Relaxed point defects in Pb2BiNaS4 (P2/m)

Each is one defect in a periodic cell, named by the atoms that it adds and removes. Nearby atoms may have rearranged, and its site needn't be the most stable one. Unless it was free, the lattice is the bulk crystal's, which may come from another functional.

One Pb vacancy (Bi8Na8Pb15S32), relaxed in r2SCAN+rVV10:
63
Lattice="-4.7751 8.2399 -6.7619 -4.7751 -8.2399 -6.7619 -9.4166 -24.7198 6.6602" pbc="T T T"
Pb -10.653 -6.152 -10.166
S -6.049 -6.153 -8.472
S -6.063 2.195 -8.482
S -9.578 -8.228 -8.441
S -9.564 -4.125 -8.443
S -6.022 -2.148 -8.421
Pb -11.76 -12.369 -6.858
Pb -11.78 -8.238 -6.886
Na -15.413 -18.497 -6.827
Na -8.327 -10.272 -6.809
Na -8.305 -6.199 -6.815
Na -8.354 -2.042 -6.835
S -17.728 -23.458 -5.937
S -14.378 -16.473 -5.071
S -10.605 -14.327 -5.12
S -7.309 -12.355 -5.069
S -10.569 -10.286 -5.093
S -10.583 -6.143 -5.097
S -7.325 -4.105 -5.067
S -7.303 -8.222 -5.04
S -7.424 0.016 -5.027
S -14.273 -20.386 -4.943
Bi -16.552 -24.807 -3.798
Pb -5.853 -6.235 -3.574
Bi -9.406 -4.108 -3.553
Bi -9.392 -16.456 -3.464
Bi -9.393 -12.36 -3.544
Pb -5.871 -10.288 -3.458
Bi -9.351 -8.262 -3.516
Pb -12.981 -22.656 -3.382
Bi -16.471 -20.561 -3.442
Pb -5.896 -2.065 -3.401
Pb -13.031 -18.469 -3.329
Pb -13.01 -14.468 -3.268
S -8.181 -6.167 -1.921
S -8.451 -18.458 -1.799
S -8.406 -14.448 -1.82
S -8.375 -10.265 -1.787
S -1.408 -2.211 -1.822
S -11.89 -24.681 -1.657
S -11.86 -20.579 -1.694
S -11.866 -12.348 -1.66
S -4.823 -8.211 -1.714
S -4.791 -4.098 -1.709
S -12.293 -16.224 -0.893
Pb -14.121 -28.952 -0.175
Pb -14.105 -24.731 -0.15
Pb -14.1 -20.578 -0.156
Na -10.569 -22.641 -0.087
Pb -6.982 -12.338 -0.107
Pb -6.999 -8.239 -0.141
Na -3.577 -6.165 -0.08
Na -10.637 -18.565 -0.023
Na -10.469 -14.243 0.008
S -12.928 -26.661 1.618
S -12.88 -22.676 1.615
S -12.802 -18.647 1.721
S -9.554 -16.494 1.675
S -5.877 -10.349 1.657
S -9.504 -20.689 1.761
Bi -11.722 -24.675 3.187
Bi -11.656 -20.64 3.309
Pb -8.215 -18.553 3.369
